Relaxed structures: P-3m1 SiTe2(01-11) on Fm-3m NaH(100)

4 cells of SiTe2(01-11) on 10 of NaH(100), with [2-1-10] along [01-3]; the film is strained by −0.1% and −0.6% in the plane and +0.5% along its normal. The learned potential PET-MAD placed the film on the substrate, for up to three pairs of terminations. DFT then relaxed up to 6 Å on each side of the interface, with the rest of the substrate held and the rest of the film rigid, and the same atoms of each slab alone.

The interface (80 H, 80 Na, 16 Si and 32 Te atoms), relaxed in r2SCAN+rVV10:
208
Lattice="3.3651 6.7302 0 -13.4605 6.7302 0 0 0 43.2" pbc="T T F"
H -0.002 0.004 6.686
Na -1.68 1.683 6.708
H -6.732 3.369 6.686
H -3.367 3.369 6.686
H -0.002 3.369 6.686
Na -8.41 5.048 6.708
Na -5.045 5.048 6.708
Na -1.68 5.048 6.708
Na 1.685 5.048 6.708
H -10.097 6.734 6.686
H -6.732 6.734 6.686
H -3.367 6.734 6.686
H -0.002 6.734 6.686
Na -11.775 8.413 6.708
Na -8.41 8.413 6.708
Na -5.045 8.413 6.708
Na -1.68 8.413 6.708
H -10.097 10.099 6.686
H -6.732 10.099 6.686
Na -8.41 11.778 6.708
H -1.68 1.69 9.082
Na -6.72 3.372 9.076
Na -3.355 3.372 9.076
Na 0.01 3.372 9.076
H -8.41 5.055 9.082
H -5.045 5.055 9.082
H -1.68 5.055 9.082
H 1.685 5.055 9.082
Na -13.45 6.737 9.076
Na -10.085 6.737 9.076
Na -6.72 6.737 9.076
Na -3.355 6.737 9.076
Na 0.01 6.737 9.076
H -11.775 8.42 9.082
H -8.41 8.42 9.082
H -5.045 8.42 9.082
H -1.68 8.42 9.082
Na -10.085 10.102 9.076
Na -6.72 10.102 9.076
H -8.41 11.785 9.082
H 0 0 11.45
Na -1.683 1.683 11.45
H -6.73 3.365 11.45
H -3.365 3.365 11.45
H 0 3.365 11.45
Na -8.413 5.048 11.45
Na -5.048 5.048 11.45
Na -1.683 5.048 11.45
Na 1.683 5.048 11.45
H -10.095 6.73 11.45
H -6.73 6.73 11.45
H -3.365 6.73 11.45
H 0 6.73 11.45
Na -11.778 8.413 11.45
Na -8.413 8.413 11.45
Na -5.048 8.413 11.45
Na -1.683 8.413 11.45
H -10.095 10.095 11.45
H -6.73 10.095 11.45
Na -8.413 11.778 11.45
Na 0 0 13.83
H -1.683 1.683 13.83
Na -6.73 3.365 13.83
Na -3.365 3.365 13.83
Na 0 3.365 13.83
H -8.413 5.048 13.83
H -5.048 5.048 13.83
H -1.683 5.048 13.83
H 1.683 5.048 13.83
Na -10.095 6.73 13.83
Na -6.73 6.73 13.83
Na -3.365 6.73 13.83
Na 0 6.73 13.83
H -11.778 8.413 13.83
H -8.413 8.413 13.83
H -5.048 8.413 13.83
H -1.683 8.413 13.83
Na -10.095 10.095 13.83
Na -6.73 10.095 13.83
H -8.413 11.778 13.83
H 0 0 16.209
Na -1.683 1.683 16.209
H -6.73 3.365 16.209
H -3.365 3.365 16.209
H 0 3.365 16.209
Na -8.413 5.048 16.209
Na -5.048 5.048 16.209
Na -1.683 5.048 16.209
Na 1.683 5.048 16.209
H -10.095 6.73 16.209
H -6.73 6.73 16.209
H -3.365 6.73 16.209
H 0 6.73 16.209
Na -11.778 8.413 16.209
Na -8.413 8.413 16.209
Na -5.048 8.413 16.209
Na -1.683 8.413 16.209
H -10.095 10.095 16.209
H -6.73 10.095 16.209
Na -8.413 11.778 16.209
Na 0 0 18.589
H -1.683 1.683 18.589
Na -6.73 3.365 18.589
Na -3.365 3.365 18.589
Na 0 3.365 18.589
H -8.413 5.048 18.589
H -5.048 5.048 18.589
H -1.683 5.048 18.589
H 1.683 5.048 18.589
Na -10.095 6.73 18.589
Na -6.73 6.73 18.589
Na -3.365 6.73 18.589
Na 0 6.73 18.589
H -11.778 8.413 18.589
H -8.413 8.413 18.589
H -5.048 8.413 18.589
H -1.683 8.413 18.589
Na -10.095 10.095 18.589
Na -6.73 10.095 18.589
H -8.413 11.778 18.589
Na -1.676 1.684 20.977
H -6.736 3.375 20.98
H -3.35 3.382 20.965
H -0.005 3.37 20.982
Na -8.407 5.043 20.988
Na 1.681 5.044 20.978
Na -5.051 5.062 20.968
Na -1.672 5.057 20.983
H -10.09 6.716 20.97
H -6.739 6.736 20.976
H -3.353 6.741 20.969
H 0.003 6.732 20.977
H 3.357 6.726 20.96
Na -11.788 8.405 20.967
Na -8.413 8.402 20.967
Na -5.043 8.413 20.985
Na -1.675 8.428 20.967
H -10.1 10.076 20.954
H -6.723 10.086 20.972
Na -8.42 11.768 20.953
Na -3.339 3.374 23.344
H 1.69 5.044 23.348
H -5.067 5.118 23.274
H -11.795 8.397 23.308
H -1.646 8.456 23.291
Na -10.107 10.063 23.34
H -8.434 11.718 23.256
H -1.665 1.688 23.36
Na -6.71 3.367 23.429
Na 0.018 3.362 23.418
H -8.421 5.03 23.427
H -1.669 5.062 23.428
Na -10.112 6.708 23.364
Na -6.731 6.738 23.421
Na 0.011 6.747 23.39
Na 3.359 6.722 23.371
Na -3.342 6.767 23.362
H -8.415 8.38 23.357
H -5.053 8.432 23.366
Na -6.737 10.076 23.361
Te -11.562 6.351 26.33
Te -4.291 4.147 26.358
Te -3.214 7.543 26.625
Te -10.276 10.175 26.62
Te 0.443 6.483 26.777
Te -7.247 7.863 26.886
Si -1.945 5.209 27.104
Te -0.746 2.833 27.207
Te -8.421 4.275 27.235
Si -0.987 8.531 27.239
Si -7.674 10.595 27.152
Si -9.762 7.808 27.277
Te -3.947 2.104 29.743
Te -2.192 5.452 29.657
Te -8.02 10.626 29.692
Si -1.229 2.923 29.837
Te -9.763 7.286 29.771
Si -8.778 4.604 29.856
Si -7.184 8.038 29.929
Si 0.35 6.324 29.974
Te -0.452 0.345 30.107
Te -6.283 5.454 30.135
Te 1.27 3.727 30.167
Te -4.615 8.775 30.157
Te -1.647 3.124 32.596
Te -9.218 4.807 32.596
Te 0.036 6.489 32.596
Te -7.536 8.172 32.596
Si -0.794 0.646 32.848
Si 0.889 4.012 32.848
Si -6.683 5.694 32.848
Si -5 9.059 32.848
Te -5.726 2.875 32.982
Te -4.043 6.24 32.982
Te -11.615 7.923 32.982
Te -9.932 11.288 32.982
Si -4.368 5.729 35.447
Si -11.94 7.412 35.447
Si -2.686 9.094 35.447
Si -10.257 10.777 35.447
Te -0.937 1.18 35.584
Te 0.745 4.545 35.584
Te -6.827 6.228 35.584
Te -5.144 9.593 35.584
Te -4.085 3.479 36.563
Te -2.403 6.844 36.563
Te -9.974 8.527 36.563
Te -8.292 11.892 36.563

The strained slab of P-3m1 SiTe2(01-11) alone (16 Si and 32 Te atoms), relaxed in r2SCAN+rVV10:
48
Lattice="3.3651 6.7302 0 -13.4605 6.7302 0 0 0 24" pbc="T T F"
Te -3.8 4.894 6.789
Te -11.371 6.578 6.79
Te -2.118 8.26 6.789
Te -9.689 9.943 6.789
Te -1.064 2.212 7.872
Si -3.51 2.643 7.886
Te 0.619 5.578 7.872
Si -1.827 6.009 7.886
Te -6.952 7.261 7.872
Si -9.398 7.692 7.886
Te -5.27 10.626 7.872
Si -7.716 11.057 7.886
Te -3.902 2.24 10.365
Te -2.22 5.605 10.365
Te -9.791 7.288 10.366
Te -8.108 10.653 10.366
Si -1.279 2.952 10.524
Si -8.85 4.636 10.524
Si 0.403 6.317 10.523
Si -7.168 8.001 10.524
Te -0.439 0.412 10.838
Te 1.244 3.777 10.838
Te -6.328 5.46 10.838
Te -4.645 8.825 10.838
Te -1.667 3.191 13.248
Te -9.239 4.874 13.248
Te 0.015 6.556 13.248
Te -7.556 8.239 13.248
Si -0.814 0.713 13.5
Si 0.868 4.079 13.5
Si -6.703 5.761 13.5
Si -5.021 9.126 13.5
Te -5.746 2.942 13.634
Te -4.064 6.307 13.634
Te -11.635 7.989 13.634
Te -9.953 11.355 13.634
Si -4.389 5.796 16.099
Si -11.96 7.478 16.099
Si -2.706 9.161 16.099
Si -10.278 10.844 16.099
Te -0.958 1.247 16.235
Te 0.725 4.612 16.235
Te -6.847 6.295 16.235
Te -5.164 9.66 16.235
Te -4.106 3.546 17.214
Te -2.423 6.911 17.214
Te -9.995 8.594 17.214
Te -8.312 11.959 17.214
